Relaxed structures from a DFT study of Rh(CH2CHCH) adsorbed on Al/Rh-terminated RhAl(110)

They can include metastable forms and reference structures, such as a clean host or a free molecule. Learned potentials proposed many of the starting structures, and made any amorphous part.

A slab (Al32C3H4Rh33), relaxed in rev-vdW-DF2 with the first 32 atoms held:
72
Lattice="10.3569 0 0 -3.4523 9.7646 0 0 0 25" pbc="T T F"
Rh 0.863 1.221 6
Al 3.452 1.221 6
Rh 6.042 1.221 6
Al 8.631 1.221 6
Al 0 3.662 6
Rh 2.589 3.662 6
Al 5.178 3.662 6
Rh 7.768 3.662 6
Rh -0.863 6.103 6
Al 1.726 6.103 6
Rh 4.315 6.103 6
Al 6.905 6.103 6
Al -1.726 8.544 6
Rh 0.863 8.544 6
Al 3.452 8.544 6
Rh 6.042 8.544 6
Al 0 0 8.114
Rh 2.589 0 8.114
Al 5.178 0 8.114
Rh 7.768 0 8.114
Rh -0.863 2.441 8.114
Al 1.726 2.441 8.114
Rh 4.315 2.441 8.114
Al 6.905 2.441 8.114
Al -1.726 4.882 8.114
Rh 0.863 4.882 8.114
Al 3.452 4.882 8.114
Rh 6.042 4.882 8.114
Rh -2.589 7.324 8.114
Al 0 7.324 8.114
Rh 2.589 7.324 8.114
Al 5.179 7.324 8.114
Rh 0.863 1.219 10.178
Al 3.454 1.228 10.231
Rh 6.049 1.214 10.178
Al 8.634 1.216 10.243
Al -0.008 3.643 10.249
Rh 2.558 3.675 10.202
Al 5.18 3.659 10.24
Rh 7.77 3.657 10.185
Rh -0.832 6.083 10.197
Rh 4.291 6.125 10.203
Al -1.73 8.539 10.248
Rh 0.889 8.525 10.211
Rh 6.046 8.543 10.18
Al 1.736 6.111 10.282
Al 6.912 6.108 10.259
Al 3.466 8.547 10.264
Rh 2.596 0.032 12.23
Rh 4.328 2.425 12.241
Rh 6.037 4.875 12.247
Rh 7.784 0.005 12.253
Rh -0.844 2.409 12.252
Rh 7.747 7.347 12.275
Al 5.19 0.014 12.396
Al 1.742 2.434 12.436
Al 3.52 4.83 12.369
Al 8.571 4.793 12.385
Rh 0.932 4.888 12.367
Rh 2.64 7.31 12.42
Al 5.223 7.324 12.43
Al -0.026 7.414 12.36
Al -3.441 9.755 12.443
Al 6.898 2.429 12.452
Rh -0.801 6.04 14.149
C 1.105 5.498 14.383
C 2.255 6.38 14.51
C 2.216 7.801 14.547
H 1.247 8.28 14.723
H 3.176 5.908 14.887
H 1.161 4.612 15.043
H 3.067 8.322 14.99

A slab (Al32C3H4Rh33), relaxed in rev-vdW-DF2 with the first 32 atoms held:
72
Lattice="10.3569 0 0 -3.4523 9.7646 0 0 0 25" pbc="T T F"
Rh 0.863 1.221 6
Al 3.452 1.221 6
Rh 6.042 1.221 6
Al 8.631 1.221 6
Al 0 3.662 6
Rh 2.589 3.662 6
Al 5.178 3.662 6
Rh 7.768 3.662 6
Rh -0.863 6.103 6
Al 1.726 6.103 6
Rh 4.315 6.103 6
Al 6.905 6.103 6
Al -1.726 8.544 6
Rh 0.863 8.544 6
Al 3.452 8.544 6
Rh 6.042 8.544 6
Al 0 0 8.114
Rh 2.589 0 8.114
Al 5.178 0 8.114
Rh 7.768 0 8.114
Rh -0.863 2.441 8.114
Al 1.726 2.441 8.114
Rh 4.315 2.441 8.114
Al 6.905 2.441 8.114
Al -1.726 4.882 8.114
Rh 0.863 4.882 8.114
Al 3.452 4.882 8.114
Rh 6.042 4.882 8.114
Rh -2.589 7.324 8.114
Al 0 7.324 8.114
Rh 2.589 7.324 8.114
Al 5.179 7.324 8.114
Rh 0.834 1.24 10.201
Rh 6.041 1.226 10.188
Rh 7.802 3.631 10.207
Rh 2.595 3.661 10.185
Al 5.186 3.663 10.242
Rh -0.866 6.099 10.185
Al 1.729 6.117 10.234
Rh 4.312 6.106 10.176
Al 6.908 6.095 10.244
Al 3.438 8.541 10.236
Rh 6.037 8.536 10.181
Rh 0.855 8.551 10.185
Al 3.449 1.215 10.262
Al 8.627 1.213 10.262
Al 0.007 3.667 10.275
Al -1.716 8.551 10.27
Rh 0.886 4.943 12.233
Rh 6.037 4.882 12.237
Rh 4.264 9.754 12.239
Rh 2.599 0.013 12.303
Rh 4.351 2.453 12.259
Rh 2.586 7.33 12.25
Rh 7.772 7.29 12.261
Al 6.838 9.648 12.326
Rh -0.844 2.498 12.434
Al 1.805 2.513 12.379
Al 3.469 4.906 12.443
Al 8.611 4.883 12.424
Al 5.157 7.293 12.429
Al 6.925 2.461 12.453
Al -0.002 7.36 12.46
Al 1.693 9.759 12.454
Rh 0.886 1.011 14.155
C -0.363 2.743 14.444
H 8.647 0.288 14.574
H 0.088 3.703 14.725
C 9.423 0.526 15.317
C -0.56 1.865 15.544
H 6.095 9.547 16.11
H -0.198 2.169 16.534

A slab (Al32C3H4Rh33), relaxed in rev-vdW-DF2 with the first 32 atoms held:
72
Lattice="10.3569 0 0 -3.4523 9.7646 0 0 0 25" pbc="T T F"
Rh 0.863 1.221 6
Al 3.452 1.221 6
Rh 6.042 1.221 6
Al 8.631 1.221 6
Al 0 3.662 6
Rh 2.589 3.662 6
Al 5.178 3.662 6
Rh 7.768 3.662 6
Rh -0.863 6.103 6
Al 1.726 6.103 6
Rh 4.315 6.103 6
Al 6.905 6.103 6
Al -1.726 8.544 6
Rh 0.863 8.544 6
Al 3.452 8.544 6
Rh 6.042 8.544 6
Al 0 0 8.114
Rh 2.589 0 8.114
Al 5.178 0 8.114
Rh 7.768 0 8.114
Rh -0.863 2.441 8.114
Al 1.726 2.441 8.114
Rh 4.315 2.441 8.114
Al 6.905 2.441 8.114
Al -1.726 4.882 8.114
Rh 0.863 4.882 8.114
Al 3.452 4.882 8.114
Rh 6.042 4.882 8.114
Rh -2.589 7.324 8.114
Al 0 7.324 8.114
Rh 2.589 7.324 8.114
Al 5.179 7.324 8.114
Rh 0.829 1.244 10.209
Rh 6.041 1.223 10.186
Rh 7.801 3.634 10.198
Rh 2.595 3.661 10.191
Al 5.189 3.664 10.241
Rh -0.865 6.101 10.184
Al 1.729 6.117 10.235
Rh 4.313 6.106 10.18
Al 6.906 6.091 10.24
Al 3.439 8.539 10.235
Rh 6.041 8.536 10.188
Rh 0.854 8.55 10.183
Al 3.449 1.221 10.253
Al 8.624 1.206 10.264
Al 0.013 3.675 10.266
Al -1.724 8.55 10.259
Rh 0.884 4.941 12.235
Rh 6.043 4.879 12.236
Rh 2.584 7.33 12.249
Rh 4.263 9.741 12.238
Rh 2.586 0.022 12.266
Rh 4.356 2.451 12.254
Rh 7.773 7.281 12.251
Rh -0.851 2.482 12.394
Al 1.818 2.53 12.428
Al 6.926 2.454 12.441
Al 3.472 4.908 12.447
Al 8.623 4.87 12.429
Al 5.157 7.292 12.444
Al 6.83 9.635 12.388
Al -0.003 7.367 12.455
Al 1.685 9.756 12.455
Rh 0.935 1.042 14.194
C -0.526 2.564 14.411
H -0.073 3.451 14.872
H 8.672 0.797 15.102
C 9.508 1.475 15.299
C 0.145 1.15 16.243
H 0.784 1.932 16.665
H 0.09 0.213 16.8

A slab (Al32C3H4Rh33), relaxed in rev-vdW-DF2 with the first 32 atoms held:
72
Lattice="10.3569 0 0 -3.4523 9.7646 0 0 0 25" pbc="T T F"
Rh 0.863 1.221 6
Al 3.452 1.221 6
Rh 6.042 1.221 6
Al 8.631 1.221 6
Al 0 3.662 6
Rh 2.589 3.662 6
Al 5.178 3.662 6
Rh 7.768 3.662 6
Rh -0.863 6.103 6
Al 1.726 6.103 6
Rh 4.315 6.103 6
Al 6.905 6.103 6
Al -1.726 8.544 6
Rh 0.863 8.544 6
Al 3.452 8.544 6
Rh 6.042 8.544 6
Al 0 0 8.114
Rh 2.589 0 8.114
Al 5.178 0 8.114
Rh 7.768 0 8.114
Rh -0.863 2.441 8.114
Al 1.726 2.441 8.114
Rh 4.315 2.441 8.114
Al 6.905 2.441 8.114
Al -1.726 4.882 8.114
Rh 0.863 4.882 8.114
Al 3.452 4.882 8.114
Rh 6.042 4.882 8.114
Rh -2.589 7.324 8.114
Al 0 7.324 8.114
Rh 2.589 7.324 8.114
Al 5.179 7.324 8.114
Rh 0.855 1.242 10.179
Al 3.459 1.222 10.227
Rh 6.044 1.217 10.188
Rh 2.583 3.665 10.18
Al 5.18 3.668 10.246
Rh 7.795 3.657 10.207
Rh -0.873 6.103 10.198
Al 1.714 6.093 10.245
Rh 4.31 6.108 10.191
Rh 0.867 8.533 10.179
Rh 6.039 8.554 10.19
Al 8.618 1.223 10.268
Al -0.009 3.662 10.274
Al 6.902 6.109 10.262
Al -1.722 8.529 10.254
Al 3.447 8.537 10.254
Rh 2.638 0.021 12.226
Rh 4.302 2.442 12.245
Al 0.132 0.065 12.29
Rh 0.844 4.867 12.266
Rh 6.032 4.882 12.257
Rh 2.545 7.299 12.253
Rh 7.739 7.318 12.289
Rh 4.245 9.763 12.26
Rh 9.405 2.381 12.409
Al 1.733 2.464 12.399
Al 6.855 2.467 12.402
Al 3.44 4.865 12.426
Al -0.043 7.319 12.431
Al 5.115 7.278 12.442
Al 1.722 9.763 12.419
Al 8.616 4.88 12.475
C 9.667 1.294 14.201
Rh 6.107 8.744 14.166
H 0.29 1.348 14.706
H 7.592 0.886 14.857
C 8.655 0.73 15.06
C 5.591 9.597 16.079
H 6.575 9.685 16.555
H 4.825 9.075 16.657

A slab (Al32C3H4Rh33), relaxed in rev-vdW-DF2 with the first 32 atoms held:
72
Lattice="10.3569 0 0 -3.4523 9.7646 0 0 0 25" pbc="T T F"
Rh 0.863 1.221 6
Al 3.452 1.221 6
Rh 6.042 1.221 6
Al 8.631 1.221 6
Al 0 3.662 6
Rh 2.589 3.662 6
Al 5.178 3.662 6
Rh 7.768 3.662 6
Rh -0.863 6.103 6
Al 1.726 6.103 6
Rh 4.315 6.103 6
Al 6.905 6.103 6
Al -1.726 8.544 6
Rh 0.863 8.544 6
Al 3.452 8.544 6
Rh 6.042 8.544 6
Al 0 0 8.114
Rh 2.589 0 8.114
Al 5.178 0 8.114
Rh 7.768 0 8.114
Rh -0.863 2.441 8.114
Al 1.726 2.441 8.114
Rh 4.315 2.441 8.114
Al 6.905 2.441 8.114
Al -1.726 4.882 8.114
Rh 0.863 4.882 8.114
Al 3.452 4.882 8.114
Rh 6.042 4.882 8.114
Rh -2.589 7.324 8.114
Al 0 7.324 8.114
Rh 2.589 7.324 8.114
Al 5.179 7.324 8.114
Rh 0.866 1.219 10.193
Rh 6.034 1.221 10.194
Al 8.623 1.217 10.246
Al 0.005 3.659 10.23
Rh 2.601 3.663 10.177
Al 5.184 3.674 10.244
Rh 7.76 3.665 10.176
Rh -0.885 6.103 10.177
Rh 4.318 6.109 10.195
Rh 0.856 8.545 10.186
Rh 6.052 8.525 10.209
Al 3.457 1.224 10.256
Al 1.749 6.108 10.261
Al 6.904 6.12 10.282
Al 3.444 8.541 10.263
Al -1.736 8.556 10.271
Rh 4.322 2.486 12.25
Rh 9.484 2.455 12.243
Rh 0.862 4.85 12.233
Rh 7.757 0.007 12.257
Rh 2.549 0.063 12.269
Rh 6.051 4.898 12.267
Al -0.027 7.218 12.253
Rh 2.603 7.345 12.305
Al 10.308 0.036 12.423
Al 6.907 2.448 12.421
Al 1.722 2.468 12.397
Al 3.444 4.92 12.443
Al 8.612 4.862 12.366
Rh -2.569 7.435 12.413
Al 5.168 0.038 12.463
Al 5.177 7.332 12.469
C -1.404 7.324 14.231
Rh 0.639 8.289 14.186
H 2.115 0.416 14.473
H -1.282 6.279 14.563
C -0.819 9.547 15.211
C -1.156 8.185 15.355
H 3.028 0.336 16.068
H -1.043 7.712 16.339
